Relaxed point defects in AgAu3Sc4O8 (P63/mmc)

Each is one defect in a periodic cell, named by the atoms that it adds and removes. Nearby atoms may have rearranged, and its site needn't be the most stable one. Unless it was free, the lattice is the bulk crystal's, which may come from another functional.

Sc in place of one O atom (Ag6Au18O47Sc25, charge +4, atomic moments summing to 0.5 μB), loosely relaxed in r2SCAN:
96
Lattice="9.6723 5.5843 0 0 11.1686 0 0 0 12.2548" pbc="T T T"
Sc 3.234 5.589 0.006
Sc 4.851 8.372 0.048
Sc 8.111 14.001 0.037
Sc 1.613 8.361 0.085
Sc 8.036 8.422 0.054
O 0.077 1.789 0.931
O 1.603 4.615 0.973
O 4.872 4.651 1.004
O 8.184 4.772 0.959
O 0.003 7.461 1.021
O 6.47 7.466 1.013
O 4.83 10.279 1.05
O 8.016 10.333 1.049
O 6.45 13.104 1.02
O 3.242 7.404 1.08
O 1.537 10.426 1.115
Sc 0.721 0.819 2.548
Ag 3.491 13.115 2.811
Au 1.705 4.598 3.004
Au 4.85 4.618 3.038
Au 8.129 4.692 2.986
Au 3.27 7.299 3.114
Ag 0.022 7.417 3.108
Ag 6.409 7.433 3.105
Au 1.883 9.766 3.132
Au 4.826 10.286 3.086
Au 7.835 10.539 3.069
Au 6.46 13.083 3.052
Au 9.09 8.483 3.667
O 0.512 1.391 4.533
O 1.692 4.643 5.035
O 8.106 15.792 5.004
O 4.845 4.639 5.064
O 3.231 7.367 5.139
O 1.695 10.068 5.138
O 4.862 10.229 5.114
O 7.952 10.329 5.112
O 3.336 12.968 5.064
O 6.47 13 5.076
O 0.046 7.399 5.179
O 6.452 7.464 5.187
Sc 1.705 2.721 5.954
Sc 0.025 5.539 6.102
Sc 6.476 5.556 6.077
Sc 4.805 8.347 6.135
Sc 0.062 11.079 6.057
Sc 3.255 11.138 6.138
Sc 4.858 13.943 6.114
Sc 8.086 13.922 6.109
Sc 3.255 5.53 6.183
Sc 6.419 11.203 6.209
Sc 1.637 8.295 6.259
Sc 7.917 8.418 6.313
O 0.033 3.59 6.915
O 8.162 6.495 7.044
O 6.492 14.887 7.047
O 3.212 3.649 7.124
O 0.001 9.304 7.141
O 3.256 9.273 7.147
O 1.596 12.087 7.074
O 1.622 6.395 7.199
O 4.874 6.461 7.164
O 6.387 9.34 7.224
O 4.83 12.111 7.204
O 8.087 12.069 7.167
Au 8.102 6.563 9.093
Ag 9.661 9.299 9.071
Au 1.654 12.117 9.121
Ag 6.531 14.936 9.137
Au 3.22 3.677 9.172
Au 1.624 6.465 9.231
Au 4.851 6.49 9.201
Au 0.036 9.293 9.169
Ag 3.246 9.253 9.237
Au 4.805 12.132 9.243
Au 8.061 12.109 9.198
Au 6.423 9.338 9.255
O 8.025 6.614 11.142
O 3.247 3.698 11.246
O 6.544 3.795 11.248
O 4.832 6.531 11.249
O 0.066 9.266 11.209
O 9.591 9.367 11.231
O 1.728 12.143 11.193
O 8.039 12.156 11.242
O 1.632 6.55 11.274
O 6.438 9.343 11.287
O 4.768 12.159 11.311
O 3.204 9.297 11.355
Sc 9.658 5.618 11.869
Sc 1.498 2.898 12.024
Sc 4.987 2.91 12.089
Sc 3.235 11.08 12.206
Sc 6.434 11.219 12.235
Sc 9.652 11.228 12.235
Sc 6.474 5.652 12.253

Sc in place of one O atom (Ag6Au18O47Sc25, charge -2, atomic moments summing to 0.7 μB), loosely relaxed in r2SCAN:
96
Lattice="9.6723 5.5843 0 0 11.1686 0 0 0 12.2548" pbc="T T T"
Sc 1.722 8.379 0.013
Sc 3.3 11.215 0.059
Sc 4.936 8.419 0.247
Sc 8.16 14.042 0.354
O 5.001 4.74 0.704
O 8.165 4.986 0.68
O 6.748 7.298 0.9
O 1.577 10.307 0.935
O 3.344 1.941 0.958
O 1.778 4.722 1.023
O 0.178 7.405 0.975
O 8.103 10.311 1.012
O 6.425 13.024 1.046
O 3.272 7.423 1.069
O 4.912 10.373 1.06
Au 0.285 2.191 2.279
Sc 7.828 6.126 2.264
Au 1.449 10.276 3.007
Au 1.676 4.626 3.06
Ag 0.326 7.13 3.125
Au 3.197 7.339 3.115
Ag 5.873 7.987 3.135
Au 8.015 10.201 3.067
Au 4.759 10.419 3.114
Ag 3.189 13.003 3.052
Au 6.259 12.971 3.112
Au 8.287 14.791 3.084
Au 5.647 5.177 3.196
O 1.519 4.637 5.084
O 9.557 7.393 5.064
O 1.53 10.203 5.071
O 7.968 10.246 5.117
O 3.131 12.972 5.147
O 4.607 4.537 5.226
O 3.154 7.393 5.152
O 4.758 10.231 5.161
O 6.326 12.975 5.165
O 9.603 12.968 5.239
O 8.025 15.797 5.249
O 6.369 7.495 5.263
Sc 1.472 2.729 6.012
Sc 6.332 5.525 5.962
Sc 9.57 5.577 6.087
Sc 1.534 8.345 6.135
Sc 8.005 8.334 6.1
Sc 3.125 11.128 6.134
Sc 7.98 13.967 6.147
Sc 4.715 2.772 6.183
Sc 3.143 5.517 6.166
Sc 4.774 8.347 6.215
Sc 9.581 11.14 6.187
Sc 6.368 11.151 6.178
O 1.521 0.9 7.15
O 6.348 3.684 7.113
O 7.962 6.486 7.111
O 3.126 9.284 7.147
O 9.609 9.271 7.111
O 3.038 3.652 7.17
O 1.537 6.477 7.186
O 4.744 6.467 7.168
O 6.385 9.326 7.221
O 4.729 12.038 7.188
O 7.968 12.067 7.223
O 9.637 14.871 7.181
Au 8.121 6.604 9.085
Au 1.624 0.952 9.17
Ag 0.045 3.735 9.212
Au 3.166 3.71 9.166
Au 1.622 6.503 9.199
Au 4.804 6.601 9.174
Au 0.023 9.256 9.19
Au 6.433 9.346 9.246
Au 4.805 12.075 9.201
Ag 6.522 14.77 9.163
Ag 3.253 9.322 9.259
Au 8.06 12.109 9.261
O 8.265 6.726 11.075
O 1.733 1.044 11.216
O 3.291 3.772 11.178
O 1.717 6.527 11.214
O 4.861 6.744 11.191
O 0.079 9.198 11.213
O 4.884 12.119 11.215
O 6.653 14.798 11.228
O 0.124 3.724 11.339
O 6.47 9.349 11.295
O 8.141 12.17 11.3
O 3.361 9.331 11.384
Sc 6.499 5.604 11.795
Sc 0.12 11.103 11.836
Sc 1.792 2.885 12.234
Sc 4.955 2.87 12.206
Sc 3.367 5.631 12.232
Sc 8.109 8.5 12.171
Sc 6.516 11.259 12.219
Sc 0.093 5.638 12.252

Sc in place of one O atom (Ag6Au18O47Sc25, charge -4, atomic moments summing to 0.8 μB), loosely relaxed in r2SCAN:
96
Lattice="9.6723 5.5843 0 0 11.1686 0 0 0 12.2548" pbc="T T T"
Sc 6.56 11.247 0.058
Sc 8.175 8.422 0.314
Sc 1.707 8.521 0.333
O 8.276 4.801 0.608
O 0.233 1.687 0.706
O 1.627 10.613 0.716
O 1.699 4.853 0.863
O 0.023 7.497 0.939
O 6.453 7.481 0.943
O 4.94 4.725 1.015
O 4.929 10.273 0.973
O 6.595 13.151 1.021
O 3.427 7.441 1.051
O 8.158 10.44 1.066
Sc 1.166 0.764 2.239
Ag 3.691 13.04 2.398
Au 1.544 3.456 2.993
Au 4.709 10.288 3.044
Au 4.706 4.549 3.051
Ag 6.282 6.784 3.092
Au 3.4 7.295 3.093
Au 8.725 7.876 3.103
Au 1.683 9.342 3.081
Au 8.056 10.474 3.114
Au 6.432 13.055 3.06
Ag 9.206 13.266 3.094
Au 8.772 16.222 3.161
O 4.722 4.586 5.094
O 3.219 7.353 5.127
O 4.789 10.186 5.11
O 7.993 10.256 5.149
O 3.213 12.932 5.124
O 6.372 12.965 5.098
O 1.55 4.706 5.187
O 9.596 12.981 5.246
O 6.37 7.411 5.254
O 9.583 7.369 5.304
O 1.554 10.25 5.293
O 7.923 15.73 5.3
Sc 1.548 2.763 5.948
Sc 6.371 5.519 6.147
Sc 9.587 5.536 6.136
Sc 1.556 8.368 6.089
Sc 3.143 11.136 6.143
Sc 6.377 11.117 6.135
Sc 4.727 13.884 6.094
Sc 3.118 5.52 6.157
Sc 4.791 8.325 6.163
Sc 8.022 8.323 6.171
Sc 9.647 11.135 6.177
Sc 7.983 13.925 6.182
O 1.568 0.94 7.147
O 3.196 9.236 7.142
O 9.614 9.293 7.148
O 6.299 14.804 7.129
O 3.162 3.665 7.17
O 4.741 6.446 7.177
O 1.583 6.519 7.217
O 7.951 6.462 7.203
O 6.385 9.303 7.217
O 4.806 12.046 7.192
O 7.949 12.04 7.187
O 9.616 14.823 7.189
Au 1.753 1.054 9.117
Au 3.254 3.731 9.206
Ag 6.399 3.708 9.169
Au 4.829 6.502 9.181
Au 1.661 6.593 9.24
Au 8.012 6.621 9.182
Au 0.081 9.249 9.176
Ag 3.236 9.244 9.222
Ag 9.643 9.327 9.231
Au 4.889 12.119 9.217
Au 8.029 12.102 9.193
Au 6.481 9.356 9.256
O 1.921 1.185 11.1
O 6.502 3.779 11.222
O 4.922 6.552 11.186
O 8.054 6.783 11.165
O 0.234 9.238 11.164
O 8.09 12.176 11.201
O 3.363 3.749 11.265
O 0.002 3.799 11.33
O 1.748 6.715 11.257
O 3.289 9.304 11.311
O 6.598 9.411 11.293
O 4.967 12.223 11.264
Sc 0.089 0.09 11.654
Sc 3.356 11.172 12.065
Sc 5.017 2.915 12.226
Sc 1.637 3.004 12.235
Sc 0.118 5.723 12.187
Sc 3.297 5.673 12.232
Sc 6.589 5.674 12.23
Sc 4.965 8.419 12.199
Sc 8.208 14.085 12.193

Au in place of one O atom (Ag6Au19O47Sc24, charge +1), loosely relaxed in r2SCAN:
96
Lattice="9.6723 5.5843 0 0 11.1686 0 0 0 12.2548" pbc="T T T"
Sc 0.008 0.081 0.027
Sc 3.225 5.656 0.023
Sc 8.033 8.468 0.014
Sc 6.44 11.249 0.02
Sc 8.088 14.052 0.009
Sc 3.225 11.144 0.157
O 6.452 7.505 0.934
O 9.669 13.09 0.929
O 1.537 4.787 0.957
O 4.908 4.782 0.963
O 8.065 4.754 1.008
O 3.222 7.491 1.016
O 9.664 7.546 0.994
O 8.054 10.341 1.007
O 6.457 13.13 0.99
O 1.546 10.235 1.078
O 4.906 10.233 1.078
Au 3.216 2.702 1.88
Au 0.023 1.873 3.042
Au 1.533 4.732 3.017
Au 4.91 4.724 3.025
Au 8.056 4.683 3.046
Ag 6.488 7.399 3.035
Au 8.064 10.271 3.045
Au 6.422 13.047 3.038
Ag 9.638 12.979 3.033
Au 3.22 7.439 3.056
Au 1.394 10.027 3.112
Au 5.058 10.012 3.111
Ag 3.235 11.886 3.398
O 0.025 1.804 5.083
O 1.616 4.624 5.054
O 4.835 4.625 5.06
O 0.006 7.42 5.134
O 3.223 7.427 5.092
O 6.444 7.421 5.135
O 1.596 10.197 5.147
O 4.853 10.196 5.146
O 8.042 10.225 5.079
O 6.421 12.975 5.079
O 8.079 15.81 5.081
O 3.226 12.965 5.276
Sc 1.619 2.761 6.126
Sc 0.002 5.558 6.096
Sc 3.225 5.557 6.068
Sc 6.448 5.558 6.101
Sc 4.845 8.337 6.148
Sc 8.065 8.345 6.081
Sc 6.455 11.137 6.149
Sc 4.83 13.93 6.13
Sc 8.056 13.928 6.077
Sc 1.605 8.336 6.15
Sc 9.666 16.721 6.153
Sc 3.224 11.139 6.299
O 3.223 3.74 7.143
O 1.626 6.457 7.128
O 4.823 6.459 7.129
O 8.061 6.493 7.137
O 3.226 9.242 7.142
O 9.667 9.283 7.052
O 8.062 12.076 7.132
O 6.457 14.866 7.054
O 6.473 9.28 7.155
O 1.569 12.067 7.23
O 4.882 12.066 7.23
O 9.649 14.861 7.155
Ag 9.609 9.34 9.13
Ag 6.507 14.923 9.13
Au 3.217 3.751 9.177
Au 1.629 6.519 9.158
Au 4.821 6.516 9.159
Au 8.086 6.546 9.169
Au 0 9.33 9.187
Ag 3.226 9.326 9.237
Au 6.45 9.337 9.188
Au 8.038 12.127 9.165
Au 1.631 12.109 9.277
Au 4.813 12.113 9.275
O 3.224 3.781 11.228
O 6.519 3.822 11.215
O 1.64 6.579 11.19
O 4.81 6.578 11.193
O 8.122 6.61 11.206
O 0.018 9.408 11.223
O 6.431 9.405 11.223
O 9.598 9.407 11.216
O 7.998 12.196 11.201
O 1.706 0.988 11.345
O 3.227 9.426 11.343
O 4.745 12.157 11.341
Sc 1.495 2.927 12.076
Sc 4.952 2.926 12.077
Sc 6.481 5.692 12.169
Sc 1.606 8.422 12.226
Sc 4.843 8.421 12.23
Sc 9.638 11.278 12.164

Au in place of one O atom (Ag6Au19O47Sc24, charge +3), loosely relaxed in r2SCAN:
96
Lattice="9.6723 5.5843 0 0 11.1686 0 0 0 12.2548" pbc="T T T"
Sc 1.594 8.364 0.017
Sc 6.425 11.198 0.02
O 6.445 7.455 0.936
O 4.86 4.684 0.994
O 8.089 4.708 1.022
O 1.514 4.788 0.977
O 3.231 7.43 1.009
O 9.652 7.503 1.001
O 4.847 10.165 0.993
O 1.638 10.26 1.042
O 8.03 10.289 1.008
O 6.44 13.096 1.019
O 9.648 13.065 0.951
Au 2.709 2.796 2.527
Au 0.043 1.857 3.028
Au 4.83 4.62 3.022
Au 1.408 4.982 3.032
Ag 6.513 7.257 3.03
Au 3.217 7.413 3.042
Au 5.075 9.74 3.014
Au 8.045 10.269 3.043
Ag 9.62 13.133 3.048
Au 8.091 4.686 3.05
Au 1.644 10.284 3.078
Au 6.497 13.102 3.053
Ag 3.984 11.978 3.48
O 0.028 1.846 5.059
O 4.807 4.629 5.054
O 1.594 4.706 5.056
O 8.086 4.668 5.066
O 3.223 7.432 5.063
O 6.454 7.432 5.114
O 4.868 10.213 5.069
O 1.638 10.291 5.105
O 8.044 10.259 5.067
O 6.428 13.025 5.082
O 9.662 13.051 5.13
O 3.222 13.021 5.239
Sc 1.609 2.808 6.122
Sc 3.215 5.594 6.113
Sc 6.446 5.588 6.096
Sc 9.671 5.595 6.138
Sc 1.607 8.385 6.089
Sc 4.847 8.368 6.111
Sc 8.062 8.378 6.083
Sc 6.456 11.163 6.131
Sc 9.665 11.186 6.126
Sc 8.061 13.965 6.122
Sc 4.826 2.803 6.188
Sc 3.203 11.177 6.301
O 9.661 9.314 7.049
O 6.457 3.743 7.064
O 1.619 6.527 7.129
O 4.828 6.497 7.118
O 8.064 6.521 7.126
O 0.007 9.329 7.14
O 3.228 9.275 7.077
O 6.459 9.307 7.128
O 8.044 12.106 7.139
O 1.571 0.946 7.219
O 3.205 3.767 7.179
O 4.876 12.084 7.214
Ag 6.501 3.783 9.141
Ag 9.607 9.34 9.133
Au 3.201 3.728 9.23
Au 1.607 6.53 9.16
Au 4.825 6.49 9.151
Au 8.084 6.539 9.163
Ag 3.208 9.223 9.151
Au 0.019 9.348 9.179
Au 6.441 9.331 9.161
Au 8.018 12.132 9.17
Au 1.626 0.976 9.266
Au 4.812 12.121 9.264
O 6.491 3.776 11.238
O 1.612 6.543 11.198
O 4.822 6.482 11.193
O 8.109 6.552 11.209
O 3.204 9.271 11.245
O 0.031 9.37 11.228
O 6.429 9.362 11.201
O 9.602 9.368 11.232
O 7.975 12.162 11.21
O 1.698 1.008 11.344
O 3.206 3.684 11.315
O 4.754 12.159 11.347
Sc 1.456 2.926 12.137
Sc 4.966 2.909 12.13
Sc 0.02 0.041 12.25
Sc 3.207 5.613 12.226
Sc 6.486 5.641 12.209
Sc 4.85 8.343 12.181
Sc 8.008 8.423 12.235
Sc 3.228 11.007 12.16
Sc 9.607 11.251 12.169
Sc 8.092 14.012 12.235

Au in place of one O atom (Ag6Au19O47Sc24, charge -1), loosely relaxed in r2SCAN:
96
Lattice="9.6723 5.5843 0 0 11.1686 0 0 0 12.2548" pbc="T T T"
Sc 4.846 2.923 0.055
Sc 0.001 5.668 0.109
Sc 4.83 8.507 0.066
Sc 0.001 0.083 0.445
O 3.204 2.008 0.9
O 6.472 7.588 0.904
O 4.829 4.812 0.994
O 1.763 4.857 0.95
O -0.001 7.545 0.975
O 3.238 7.521 0.996
O 4.842 10.401 0.996
O 7.913 10.437 0.956
O 6.438 13.109 0.994
O 7.929 4.646 1.07
O 1.745 10.23 1.074
Au 0.004 2.756 1.795
Ag 2.844 1.837 3.018
Au 1.697 4.721 2.991
Au 4.819 4.723 3.031
Au 3.213 7.434 3.038
Ag 6.904 7.388 3.024
Au 4.844 10.321 3.033
Au 7.966 10.297 2.997
Au 6.462 13.019 3.038
Au 1.883 9.981 3.138
Ag 9.662 13.081 3.083
Au 7.78 15.573 3.14
Au 0.003 0.693 3.282
O 1.621 4.573 5.033
O 8.044 10.156 5.035
O 4.832 4.599 5.065
O 3.208 7.371 5.08
O 4.837 10.184 5.066
O 6.462 12.953 5.08
O 6.494 7.349 5.159
O 1.641 10.113 5.206
O 3.174 12.935 5.152
O 9.67 13.013 5.188
O 8.03 15.7 5.213
O 9.671 7.358 5.356
Sc 4.857 8.294 6.037
Sc 9.67 11.103 6.023
Sc 4.813 13.879 6.036
Sc 3.217 5.509 6.068
Sc 6.45 11.093 6.071
Sc 1.589 2.702 6.173
Sc 6.442 5.509 6.169
Sc 1.62 8.3 6.221
Sc 8.079 8.286 6.175
Sc 3.227 11.092 6.166
Sc 8.05 13.885 6.223
Sc 9.671 16.677 6.2
O -0.001 3.746 7.087
O 3.24 3.68 7.105
O 1.622 6.395 7.128
O 4.798 6.451 7.119
O 3.29 9.208 7.107
O 6.429 9.265 7.109
O 4.868 12.036 7.119
O 8.047 11.979 7.129
O 6.377 14.79 7.105
O 8.026 6.415 7.261
O 0 9.227 7.261
O 1.647 12 7.256
Au 3.271 3.77 9.121
Au 6.401 9.356 9.126
Ag 9.671 9.438 9.145
Ag 6.402 3.719 9.184
Au 1.606 6.522 9.161
Au 4.845 6.555 9.152
Ag 3.261 9.304 9.187
Au 4.828 12.141 9.15
Au 8.067 12.106 9.162
Au 1.56 0.919 9.301
Au 8.113 6.505 9.304
Au 0.004 9.372 9.3
O 3.332 3.887 11.142
O 6.343 9.473 11.147
O 1.59 6.617 11.19
O 4.889 6.672 11.181
O 9.67 9.479 11.211
O 8.083 12.199 11.193
O 4.786 12.253 11.179
O 6.44 3.826 11.26
O 3.236 9.409 11.265
O 0.003 9.507 11.342
O 1.47 0.999 11.359
O 8.206 6.586 11.361
Sc 1.694 2.958 11.988
Sc 7.978 8.543 11.997
Sc 3.266 5.742 12.123
Sc 6.407 11.327 12.13
Sc 6.476 5.704 12.23
Sc 1.612 8.476 12.205
Sc 3.197 11.286 12.226
Sc 8.064 14.063 12.199

Au in place of one O atom (Ag6Au19O47Sc24, charge -3), loosely relaxed in r2SCAN:
96
Lattice="9.6723 5.5843 0 0 11.1686 0 0 0 12.2548" pbc="T T T"
Sc 8.054 8.311 0.016
Sc 0.067 11.124 0.1
Sc 4.981 13.933 0.148
Sc 0.018 5.503 0.158
O 1.642 4.488 0.769
O 6.455 7.331 0.916
O 0.012 7.48 0.875
O 0.04 1.846 0.97
O 3.234 7.323 0.987
O 1.658 10.091 0.996
O 4.904 10.077 0.959
O 7.939 10.155 1.004
O 6.627 12.911 1.009
O 8.09 15.767 0.991
O 4.97 4.67 1.058
Au 3.501 12.566 2.126
Au 0.036 1.896 3.028
Au 8.045 4.718 3.03
Au 0.854 5.403 2.998
Au 3.197 7.328 3.04
Ag 6.447 7.461 3.025
Au 1.674 10.224 3.023
Au 4.891 10.161 3.016
Au 7.874 10.15 3.038
Au 6.518 12.99 3.05
Ag 9.556 13.474 3.015
Au 4.947 4.728 3.077
Ag 2.488 3.366 3.48
O 1.637 10.265 5.043
O 0.032 1.897 5.077
O 4.896 4.728 5.092
O 8.064 4.702 5.068
O 3.227 7.433 5.085
O 6.453 7.44 5.131
O 4.867 10.298 5.062
O 7.95 10.252 5.067
O 6.483 13.026 5.084
O 3.192 1.93 5.243
O 0.008 7.573 5.157
O 1.752 4.561 5.37
Sc 0.061 5.576 5.863
Sc 0.035 0.057 6.019
Sc 4.838 8.408 6.032
Sc 8.082 8.402 6.047
Sc 4.843 2.83 6.084
Sc 1.628 8.399 6.135
Sc 3.236 11.237 6.059
Sc 8.089 13.984 6.131
Sc 3.252 5.587 6.221
Sc 6.476 5.62 6.165
Sc 6.463 11.199 6.182
Sc 1.72 2.883 6.565
O 3.259 9.34 7.035
O 9.543 9.398 7.02
O 6.497 3.751 7.087
O 8.12 6.542 7.131
O 1.6 6.565 7.131
O 6.421 9.323 7.117
O 0.014 9.387 7.118
O 8.103 12.106 7.103
O 3.506 3.822 7.184
O 4.885 6.595 7.157
O 1.598 11.979 7.158
O 4.858 12.117 7.182
Ag 3.215 9.3 9.128
Au 6.396 9.28 9.144
Au 0.033 9.358 9.149
Ag 9.358 9.378 9.137
Au 8.086 12.089 9.139
Au 1.629 6.458 9.166
Au 4.859 6.471 9.169
Au 8.122 6.489 9.165
Au 1.643 11.932 9.228
Au 4.808 12.123 9.229
Ag 6.505 14.842 9.165
Au 2.422 3.473 9.252
O 1.636 6.415 11.205
O 4.847 6.386 11.185
O 8.156 6.441 11.204
O 3.271 9.18 11.23
O 6.423 9.216 11.175
O 0.053 9.327 11.184
O 8.08 12.02 11.178
O 9.467 9.341 11.27
O 1.69 11.957 11.321
O 4.821 12.077 11.29
O 6.469 14.807 11.26
O 3.449 3.527 11.465
Sc 1.547 2.841 11.831
Sc 8.133 13.896 12.126
Sc 6.507 5.523 12.154
Sc 1.636 8.25 12.162
Sc 4.852 8.229 12.232
Sc 3.274 10.969 12.166
Sc 6.469 11.087 12.154
Sc 3.237 5.41 12.254

Au in place of one O atom (Ag6Au19O47Sc24, charge -2, atomic moments summing to 0.7 μB), loosely relaxed in r2SCAN:
96
Lattice="9.6723 5.5843 0 0 11.1686 0 0 0 12.2548" pbc="T T T"
Sc 4.846 2.908 0.03
Sc 6.459 5.699 0.012
Sc 0.001 5.698 0.068
Sc 4.832 8.492 0.061
Sc 0.011 0.042 0.302
O 1.695 10.284 0.754
O 3.24 1.977 0.887
O 0.013 7.56 0.928
O 1.722 4.849 0.969
O 4.811 4.787 1
O 3.233 7.486 0.958
O 6.431 7.569 0.958
O 4.861 10.4 0.955
O 7.951 10.434 0.975
O 6.435 13.095 0.995
O 7.936 4.653 1.083
Au 0.008 2.565 2.029
Au 1.657 4.712 3.009
Au 4.793 4.699 3.035
Au 3.286 7.263 3.012
Au 4.973 10.343 3.013
Au 7.982 10.306 3.017
Ag 2.921 12.724 3.002
Au 6.429 13.02 3.036
Ag 7.192 7.312 3.06
Ag 0.143 7.791 3.053
Au 2.341 9.711 3.135
Au 0.385 0.281 3.154
Au 7.782 15.641 3.16
O 1.587 4.606 5.042
O 4.8 4.615 5.069
O 3.212 7.336 5.067
O 6.464 7.371 5.141
O 4.867 10.218 5.066
O 8.031 10.186 5.051
O 6.421 12.976 5.073
O 3.167 12.976 5.156
O 9.634 13.026 5.159
O 8.023 15.782 5.223
O 9.626 7.336 5.329
O 1.468 10.261 5.485
Sc 4.838 8.318 6.011
Sc 1.543 2.728 6.113
Sc 3.187 5.534 6.098
Sc 8.058 8.311 6.144
Sc 1.578 8.374 6.131
Sc 3.167 11.113 6.124
Sc 6.426 11.117 6.099
Sc 9.647 11.144 6.055
Sc 4.778 13.901 6.067
Sc 6.408 5.54 6.157
Sc 8.017 13.919 6.153
Sc 9.635 5.575 6.4
O 3.2 3.702 7.113
O 1.592 6.453 7.115
O 4.776 6.477 7.124
O 3.289 9.212 7.062
O 6.412 9.279 7.118
O 9.644 9.348 7.097
O 8.022 12.022 7.126
O 4.835 12.053 7.116
O 6.359 14.82 7.099
O 1.654 0.97 7.301
O 7.924 6.493 7.309
O 9.575 14.759 7.272
Au 3.239 3.779 9.132
Au 1.587 6.519 9.138
Ag 3.302 9.278 9.132
Au 6.425 9.347 9.14
Au 4.838 12.155 9.133
Ag 6.395 3.748 9.182
Au 4.833 6.552 9.153
Ag 9.648 9.396 9.191
Au 8.048 12.106 9.157
Au 1.543 1.041 9.309
Au 8.056 6.559 9.338
Au 9.591 14.927 9.272
O 3.289 3.859 11.161
O 1.588 6.582 11.162
O 4.889 6.64 11.185
O 3.303 9.361 11.197
O 6.41 9.429 11.173
O 8.077 12.193 11.189
O 4.835 12.258 11.152
O 1.453 1.1 11.335
O 6.436 3.835 11.267
O 9.658 9.426 11.299
O 9.596 15.059 11.283
O 8.17 6.612 11.385
Sc 1.691 2.972 12.135
Sc 3.256 5.727 12.118
Sc 1.617 8.497 12.145
Sc 3.187 11.276 12.142
Sc 6.414 11.305 12.128
Sc 7.982 8.536 12.163
Sc 8.045 14.05 12.228

Au in place of one O atom (Ag6Au19O47Sc24, charge -4, atomic moments summing to 0.7 μB), loosely relaxed in r2SCAN:
96
Lattice="9.6723 5.5843 0 0 11.1686 0 0 0 12.2548" pbc="T T T"
Sc 3.239 5.408 0.001
Sc 8.054 8.306 0.003
Sc 0.072 11.122 0.106
Sc 0.016 5.505 0.161
Sc 4.963 13.919 0.162
O 1.638 4.507 0.775
O 6.458 7.33 0.908
O 0.008 7.481 0.852
O 4.907 10.059 0.943
O 0.018 1.838 0.966
O 3.235 7.318 0.987
O 1.661 10.08 0.99
O 7.94 10.146 0.999
O 6.633 12.913 1.009
O 8.094 15.762 0.984
O 4.973 4.681 1.053
Au 3.376 12.639 2.008
Au 0.063 1.896 3.037
Au 8.036 4.728 3.03
Au 0.845 5.419 3.009
Au 3.19 7.322 3.04
Ag 6.47 7.445 3.02
Au 7.873 10.144 3.035
Au 1.675 10.222 3.016
Au 4.862 10.193 3.002
Au 6.516 12.982 3.046
Ag 9.547 13.494 3.013
Au 4.947 4.713 3.079
Ag 2.497 3.384 3.504
O 1.641 10.266 5.043
O 0.037 1.903 5.104
O 4.9 4.728 5.103
O 8.069 4.701 5.076
O 3.228 7.434 5.086
O 6.461 7.446 5.129
O 7.953 10.247 5.066
O 4.861 10.307 5.055
O 6.484 13.037 5.083
O 0.01 7.582 5.178
O 3.194 1.929 5.314
O 1.751 4.568 5.392
Sc 0.059 5.584 5.855
Sc 0.038 0.06 6.019
Sc 4.842 8.412 6.014
Sc 4.843 2.831 6.103
Sc 1.63 8.403 6.136
Sc 8.086 8.404 6.06
Sc 3.237 11.238 6.071
Sc 8.092 13.987 6.14
Sc 3.259 5.589 6.225
Sc 6.477 5.622 6.154
Sc 6.463 11.2 6.161
Sc 1.722 2.883 6.574
O 3.269 9.334 7.03
O 9.538 9.409 7.031
O 6.502 3.759 7.094
O 8.117 6.541 7.133
O 1.606 6.571 7.134
O 6.418 9.329 7.111
O 0.019 9.393 7.122
O 8.097 12.103 7.102
O 3.51 3.837 7.201
O 4.892 6.605 7.154
O 1.591 11.969 7.167
O 4.879 12.111 7.176
Ag 3.217 9.287 9.122
Au 6.396 9.279 9.14
Au 0.034 9.357 9.149
Ag 9.358 9.389 9.145
Au 8.081 12.085 9.138
Au 1.632 6.454 9.165
Au 4.86 6.473 9.165
Au 8.116 6.478 9.165
Au 1.652 11.908 9.232
Au 4.819 12.106 9.224
Ag 6.539 14.829 9.171
Au 2.412 3.446 9.261
O 1.638 6.41 11.2
O 4.85 6.38 11.178
O 8.155 6.433 11.2
O 3.272 9.146 11.219
O 6.424 9.217 11.169
O 0.056 9.328 11.18
O 8.072 12.012 11.176
O 9.482 9.333 11.275
O 1.68 11.957 11.317
O 4.835 12.079 11.283
O 6.459 14.804 11.264
O 3.448 3.537 11.456
Sc 1.564 2.833 11.872
Sc 3.286 10.974 12.135
Sc 8.128 13.895 12.116
Sc 6.506 5.515 12.158
Sc 1.639 8.249 12.159
Sc 4.85 8.225 12.227
Sc 6.462 11.085 12.173
